Relaxed crystal structures

Ba2Ag5Zn5 (Amm2), relaxed in r2SCAN:
{"group": "Amm2", "cell": {"a": 5.348, "b": 10.837, "c": 8.9}, "sites": [["Ba", "2a", 0, 0, 0], ["Ba", "2b", 0.5, 0, 0.3461], ["Ag", "2a", 0, 0, 0.6084], ["Ag", "4d", 0, 0.1951, 0.3943], ["Ag", "4e", 0.5, 0.1863, 0.9373], ["Zn", "2b", 0.5, 0, 0.7362], ["Zn", "8f", 0.2528, 0.2094, 0.6653]]}

Ba2RhZn3 (P63/mmc), relaxed in r2SCAN:
{"group": "P6_3/mmc", "cell": {"a": 6.3, "c": 8.582}, "sites": [["Ba", "4f", "1/3", "2/3", 0.0423], ["Rh", "2a", 0, 0, 0], ["Zn", "6h", 0.8639, 0.7278, 0.25]]}

BaPd2Zn (R-3m), relaxed in r2SCAN:
{"group": "R-3m", "cell": {"a": 5.786, "c": 25.324}, "sites": [["Ba", "3a", 0, 0, 0], ["Ba", "6c", 0, 0, 0.1383], ["Zn", "3b", 0, 0, 0.5], ["Zn", "6c", 0, 0, 0.3315], ["Pd", "18h", 0.4974, 0.5026, 0.079]]}

BaRh2Zn (R-3m), relaxed in r2SCAN:
{"group": "R-3m", "cell": {"a": 5.66, "c": 24.804}, "sites": [["Ba", "3a", 0, 0, 0], ["Ba", "6c", 0, 0, 0.1385], ["Zn", "3b", 0, 0, 0.5], ["Zn", "6c", 0, 0, 0.3341], ["Rh", "18h", 0.5002, 0.4998, 0.0804]]}

Ba4Rh5Zn3 (Amm2), relaxed in r2SCAN:
{"group": "Amm2", "cell": {"a": 9.083, "b": 5.925, "c": 9.497}, "sites": [["Ba", "4c", 0.178, 0, 0.3333], ["Ba", "4c", 0.3147, 0, 0.6617], ["Zn", "4c", 0.2293, 0, -0.0099], ["Rh", "2a", 0, 0, 0.8175], ["Rh", "4d", 0, 0.2367, 0.0771], ["Zn", "2b", 0.5, 0, 0.1864], ["Rh", "4e", 0.5, 0.217, 0.9374]]}

BaIr2Zn (R-3m), relaxed in r2SCAN:
{"group": "R-3m", "cell": {"a": 5.609, "c": 25.446}, "sites": [["Ba", "3a", 0, 0, 0], ["Ba", "6c", 0, 0, 0.1383], ["Zn", "3b", 0, 0, 0.5], ["Zn", "6c", 0, 0, 0.3346], ["Ir", "18h", 0.502, 0.498, 0.0796]]}

BaRhZn2 (R-3m), relaxed in r2SCAN:
{"group": "R-3m", "cell": {"a": 6.377, "c": 22.559}, "sites": [["Ba", "3a", 0, 0, 0], ["Ba", "6c", 0, 0, 0.1558], ["Rh", "3b", 0, 0, 0.5], ["Rh", "6c", 0, 0, 0.3076], ["Zn", "18h", 0.4669, 0.5331, 0.0717]]}

Ba4Pd5Zn3 (Amm2), relaxed in r2SCAN:
{"group": "Amm2", "cell": {"a": 8.923, "b": 5.939, "c": 10.284}, "sites": [["Ba", "4c", 0.19, 0, 0.3333], ["Ba", "4c", 0.3068, 0, 0.6661], ["Zn", "4c", 0.2394, 0, -0.0035], ["Pd", "2a", 0, 0, 0.838], ["Pd", "4d", 0, 0.2404, 0.079], ["Zn", "2b", 0.5, 0, 0.1282], ["Pd", "4e", 0.5, 0.2423, 0.9196]]}

Ba2Rh9Cd2Zn6 (R-3m), relaxed in r2SCAN:
{"group": "R-3m", "cell": {"a": 9.536, "c": 12.426}, "sites": [["Ba", "6c", 0, 0, 0.3622], ["Cd", "6c", 0, 0, 0.1131], ["Rh", "9d", 0.5, 0, 0.5], ["Zn", "18f", 0.3107, 0, 0], ["Rh", "18h", 0.5048, 0.4952, 0.1591]]}
